Relaxed structures from a DFT study of B on Si's site next to interstitial Na in Si (Fd-3m)

They can include metastable forms, forms that only their symmetry keeps from distorting, and reference structures, such as a clean host or a free molecule. Many lattices were held, and may come from another functional. Learned potentials proposed many of the starting structures, and made any amorphous part.

A supercell with the defect (1 B, 1 Na and 215 Si atoms), relaxed in r2SCAN:
217
Lattice="16.3327 0 0 0 0 16.3327 0 -16.3327 0" pbc="T T T"
Si 0.679 -15.654 0.683
Si 6.129 -15.655 0.675
Si 11.564 -15.654 0.679
Si 3.404 -12.929 0.678
Si 8.847 -12.928 0.681
Si 14.291 -12.94 0.692
Si 0.678 -10.204 0.675
Si 6.126 -10.207 0.681
Si 11.571 -10.205 0.684
Si 3.405 -7.486 0.681
Si 8.849 -7.484 0.683
Si 14.289 -7.466 0.701
Si 0.679 -4.768 0.679
Si 6.128 -4.762 0.684
Si 11.573 -4.76 0.692
Si 3.393 -2.042 0.692
Si 8.867 -2.044 0.701
Si 14.29 -2.043 0.689
Si 4.774 -14.289 2.032
Si 10.206 -14.291 2.039
Si 2.044 -11.559 2.032
Si 7.489 -11.565 2.042
Si 12.93 -11.57 2.043
Si 4.768 -8.844 2.042
Si 10.213 -8.84 2.046
Si 15.652 -8.845 2.039
Si 2.042 -6.127 2.039
Si 7.493 -6.12 2.046
Si 4.763 -3.403 2.043
Si 15.651 -3.415 2.042
Si 7.488 -0.681 2.039
Si 12.918 -0.681 2.042
Si 15.648 -14.312 2.057
Si 12.938 -6.092 2.074
Si 10.241 -3.395 2.074
Si 2.021 -0.685 2.057
Si 3.418 -15.66 3.383
Si 8.845 -15.654 3.399
Si 14.285 -15.686 3.419
Si 0.673 -12.915 3.383
Si 6.129 -12.929 3.403
Si 11.569 -12.934 3.402
Si 3.404 -10.204 3.403
Si 8.851 -10.204 3.404
Si 14.289 -10.204 3.401
Si 0.679 -7.488 3.399
Si 6.129 -7.482 3.404
Si 11.573 -7.475 3.407
Si 3.399 -4.764 3.403
Si 8.858 -4.76 3.406
Si 0.647 -2.048 3.419
Si 6.129 -2.044 3.401
Si 14.281 -4.713 3.454
Si 11.62 -2.052 3.454
Si 2.084 -14.249 4.707
Si 7.49 -14.292 4.762
Si 12.925 -14.303 4.758
Si 4.773 -11.56 4.761
Si 10.21 -11.57 4.763
Si 15.65 -11.564 4.76
Si 2.041 -8.843 4.762
Si 7.5 -8.833 4.765
Si 12.932 -8.842 4.764
Si 4.763 -6.123 4.763
Si 10.241 -6.092 4.77
Si 15.652 -6.124 4.751
Si 2.03 -3.408 4.759
Si 7.491 -3.401 4.764
Si 15.505 -0.828 4.806
Si 4.769 -0.683 4.76
Si 10.209 -0.681 4.751
Si 13.074 -3.259 4.905
Si 0.715 -15.618 5.999
Si 6.128 -15.654 6.123
Si 11.585 -15.685 6.119
Si 3.414 -12.919 6.129
Si 8.858 -12.94 6.125
Si 14.279 -12.925 6.113
Si 0.679 -10.205 6.123
Si 6.134 -10.198 6.124
Si 11.567 -10.204 6.122
Si 3.393 -7.475 6.125
Si 8.867 -7.466 6.122
Si 14.29 -7.478 6.124
Si 6.129 -4.766 6.122
Si 0.648 -4.748 6.119
Si 11.62 -4.713 6.113
Si 3.408 -2.054 6.113
B 14.267 -2.066 6.105
Si 8.855 -2.043 6.124
Si 15.507 -3.361 7.34
Si 12.973 -0.826 7.34
Si 4.769 -14.292 7.484
Si 10.223 -14.312 7.482
Si 15.646 -14.265 7.477
Si 2.041 -11.564 7.484
Si 7.491 -11.572 7.483
Si 12.928 -11.564 7.483
Si 4.761 -8.842 7.483
Si 10.207 -8.845 7.484
Si 15.65 -8.843 7.482
Si 2.021 -6.11 7.482
Si 7.488 -6.126 7.484
Si 12.919 -6.123 7.484
Si 4.769 -3.405 7.483
Si 10.21 -3.414 7.484
Si 2.068 -0.687 7.477
Si 7.49 -0.683 7.482
Na 15.632 -0.701 7.464
Si 3.407 -15.652 8.847
Si 8.848 -15.654 8.845
Si 0.681 -12.926 8.847
Si 6.127 -12.93 8.846
Si 11.55 -12.915 8.84
Si 3.403 -10.206 8.846
Si 8.842 -10.204 8.845
Si 14.289 -10.204 8.845
Si 0.679 -7.485 8.845
Si 6.129 -7.491 8.845
Si 11.566 -7.487 8.845
Si 3.418 -4.783 8.84
Si 8.846 -4.767 8.845
Si 14.286 -4.748 8.815
Si 6.129 -2.044 8.845
Si 11.585 -2.047 8.815
Si 14.168 -15.619 8.881
Si 0.714 -2.165 8.881
Si 2.039 -14.294 10.205
Si 7.488 -14.292 10.207
Si 12.875 -14.25 10.249
Si 4.763 -11.57 10.206
Si 10.199 -11.559 10.209
Si 15.651 -11.565 10.205
Si 2.041 -8.845 10.207
Si 7.486 -8.847 10.209
Si 12.929 -8.843 10.206
Si 4.774 -6.133 10.209
Si 10.207 -6.127 10.207
Si 15.649 -6.11 10.187
Si 2.083 -3.458 10.249
Si 7.49 -3.404 10.206
Si 12.925 -3.408 10.196
Si 4.768 -0.682 10.205
Si 10.223 -0.684 10.187
Si 15.644 -0.689 10.235
Si 0.68 -15.653 11.573
Si 6.126 -15.654 11.569
Si 11.549 -15.66 11.584
Si 3.401 -12.932 11.567
Si 8.845 -12.929 11.57
Si 14.295 -12.92 11.58
Si 0.679 -10.207 11.569
Si 6.124 -10.209 11.569
Si 11.569 -10.204 11.57
Si 3.404 -7.488 11.57
Si 8.847 -7.486 11.571
Si 14.291 -7.476 11.56
Si 0.673 -4.784 11.585
Si 6.129 -4.764 11.57
Si 11.568 -4.765 11.566
Si 14.278 -2.055 11.575
Si 3.413 -2.038 11.58
Si 8.857 -2.041 11.56
Si 4.763 -14.293 12.929
Si 10.199 -14.289 12.94
Si 15.651 -14.293 12.934
Si 2.041 -11.57 12.929
Si 7.485 -11.568 12.931
Si 12.928 -11.56 12.939
Si 4.765 -8.848 12.931
Si 10.209 -8.844 12.933
Si 15.65 -8.842 12.926
Si 2.044 -6.134 12.94
Si 7.489 -6.124 12.933
Si 12.93 -6.123 12.928
Si 4.773 -3.404 12.939
Si 10.21 -3.403 12.928
Si 15.65 -3.406 12.935
Si 2.04 -0.682 12.934
Si 7.491 -0.683 12.926
Si 12.927 -0.683 12.935
Si 3.403 -15.653 14.293
Si 8.842 -15.655 14.295
Si 14.289 -15.655 14.295
Si 0.679 -12.93 14.293
Si 6.124 -12.93 14.29
Si 11.569 -12.929 14.295
Si 3.403 -10.209 14.29
Si 8.847 -10.207 14.292
Si 14.291 -10.199 14.301
Si 0.678 -7.491 14.295
Si 6.126 -7.486 14.292
Si 11.571 -7.483 14.295
Si 3.404 -4.764 14.295
Si 8.851 -4.762 14.295
Si 14.288 -4.766 14.296
Si 0.678 -2.044 14.295
Si 6.134 -2.042 14.301
Si 11.566 -2.045 14.296
Si 2.041 -14.292 15.654
Si 7.486 -14.289 15.651
Si 12.929 -14.292 15.656
Si 4.765 -11.568 15.651
Si 10.209 -11.565 15.654
Si 15.65 -11.573 15.657
Si 2.044 -8.847 15.651
Si 7.488 -8.845 15.654
Si 12.932 -8.833 15.666
Si 4.768 -6.124 15.654
Si 10.213 -6.12 15.658
Si 15.652 -6.127 15.653
Si 2.041 -3.404 15.656
Si 7.5 -3.401 15.666
Si 12.931 -3.402 15.657
Si 4.76 -0.683 15.657
Si 10.206 -0.681 15.653
Si 15.649 -0.684 15.656
